Relaxed structures: ZnSe0.6875Te0.3125/Cd0.6875Mg0.3125S0.9375Se0.0625 on ZnSe(001)

Each layer is strained to the substrate's lattice, and an alloy is one quasirandom cell.

Bulk Cd0.6875Mg0.3125S0.9375Se0.0625, strained in its (001) plane (11 Cd, 5 Mg, 15 S and 1 Se atoms), relaxed in r2SCAN+rVV10:
32
Lattice="7.9861 0 0 0 7.9861 0 0 0 12.0928" pbc="T T T"
Mg 3.935 0 0.64
Cd 3.996 4.019 0.695
Cd 7.979 4.005 0.711
Cd 0.045 7.965 0.668
S 2.056 0.001 2.188
Se 5.926 7.978 2.203
S 1.993 3.994 2.25
S 5.989 3.994 2.26
Cd 1.985 1.976 3.776
Cd 6.001 2.027 3.838
Cd 1.985 6.01 3.774
Cd 6.003 5.952 3.841
S 3.976 1.992 5.338
S 3.978 5.982 5.328
S 0.016 1.943 5.38
S 0.016 6.05 5.372
Cd 4.001 3.992 6.866
Cd 7.973 4 6.854
Cd 4.016 7.975 6.876
Mg 7.982 7.985 6.855
S 1.941 7.918 8.32
S 6.06 0.007 8.374
S 1.996 4.035 8.381
S 5.984 4.009 8.433
Cd 2.005 1.969 9.819
Mg 5.989 1.995 9.8
Mg 1.997 5.99 9.802
Mg 5.985 6.018 9.828
S 0.009 5.971 11.207
S 3.978 6.049 11.245
S 4.055 1.958 11.299
S 7.928 2.006 11.264

A superlattice of the two layers (18 Cd, 6 Mg, 22 S, 20 Se, 6 Te and 24 Zn atoms), relaxed in r2SCAN:
96
Lattice="7.9861 0 0 0 7.9861 0 0 0 35.9472" pbc="T T T"
Zn 0.083 0.006 0.748
Zn 3.913 7.971 0.757
Zn 0.026 3.986 0.864
Zn 3.97 3.98 0.873
Se 1.997 3.994 2.313
Se 5.991 3.993 2.283
Se 1.998 7.981 2.255
Te 5.992 7.981 2.276
Zn 1.996 1.971 3.687
Zn 2.014 6.013 3.705
Zn 5.98 2.081 3.792
Zn 5.983 5.901 3.807
Se 0.029 1.984 5.146
Se 3.955 1.984 5.16
Se 0.036 5.997 5.157
Se 3.964 5.997 5.198
Zn 0.09 3.986 6.527
Zn 0.003 0.002 6.597
Zn 3.98 0.021 6.638
Zn 3.899 3.969 6.569
Se 6.005 0.033 8.046
Se 1.972 0.019 8.059
Se 1.974 3.966 8.051
Te 6.005 3.975 8.066
Zn 1.979 5.972 9.429
Zn 1.91 2.008 9.524
Zn 5.987 6.1 9.532
Zn 6.082 1.905 9.632
Se 0.036 2.002 11.117
Te 3.961 1.985 11.109
Te 0.024 5.988 11.118
Te 3.953 5.978 11.104
Zn 0.097 0.091 12.631
Zn 7.979 3.908 12.684
Zn 3.854 7.972 12.719
Zn 4.01 3.979 12.754
Se 1.988 3.976 14.139
Se 1.958 0.015 14.211
Te 5.992 0.016 14.162
Se 6.004 3.972 14.169
Zn 2.016 2.028 15.611
Zn 1.987 5.958 15.583
Zn 5.966 2.079 15.713
Zn 5.999 5.904 15.669
Se 0.028 2.044 17.034
Se 0.026 5.941 17.035
Se 3.966 6.005 17.045
Se 3.96 1.989 17.095
Cd 0.054 0.003 18.664
Mg 3.909 7.975 18.663
Cd 0.021 3.99 18.785
Cd 3.972 4.015 18.766
S 2.048 0.001 20.224
Se 5.926 0.006 20.198
S 1.996 3.997 20.347
S 5.992 3.991 20.3
Cd 1.989 1.961 21.84
Cd 1.985 6.031 21.84
Cd 6.005 2.02 21.876
Cd 6.01 5.97 21.858
S 0.012 1.941 23.433
S 3.988 1.993 23.39
S 3.996 5.992 23.369
S 0.004 6.06 23.421
Mg 7.977 0.001 24.908
Cd 4.008 4.001 24.913
Cd 7.977 4.006 24.905
Cd 4.018 7.977 24.929
S 6.063 0.005 26.423
S 2.003 4.054 26.436
S 1.938 7.919 26.368
S 5.989 3.999 26.489
Cd 2.004 1.976 27.862
Mg 5.985 1.981 27.855
Mg 2.003 6.006 27.87
Mg 5.989 6.017 27.863
S 4.057 1.935 29.345
S 7.924 2 29.31
S 0.004 5.988 29.252
S 3.994 6.063 29.283
Cd 4.028 4.017 30.797
Cd 7.961 4.012 30.834
Cd 0.034 7.97 30.826
Mg 3.94 7.975 30.796
S 2.009 3.998 32.322
S 2.06 7.983 32.334
S 5.985 4.004 32.402
Se 5.921 7.973 32.379
Cd 2.014 2.012 33.874
Cd 2.008 5.975 33.882
Cd 5.982 2.042 33.996
Cd 5.991 5.941 34.022
S 0.046 2.027 35.483
S 3.953 2.017 35.508
S 3.95 5.946 35.511
S 0.052 5.959 35.498
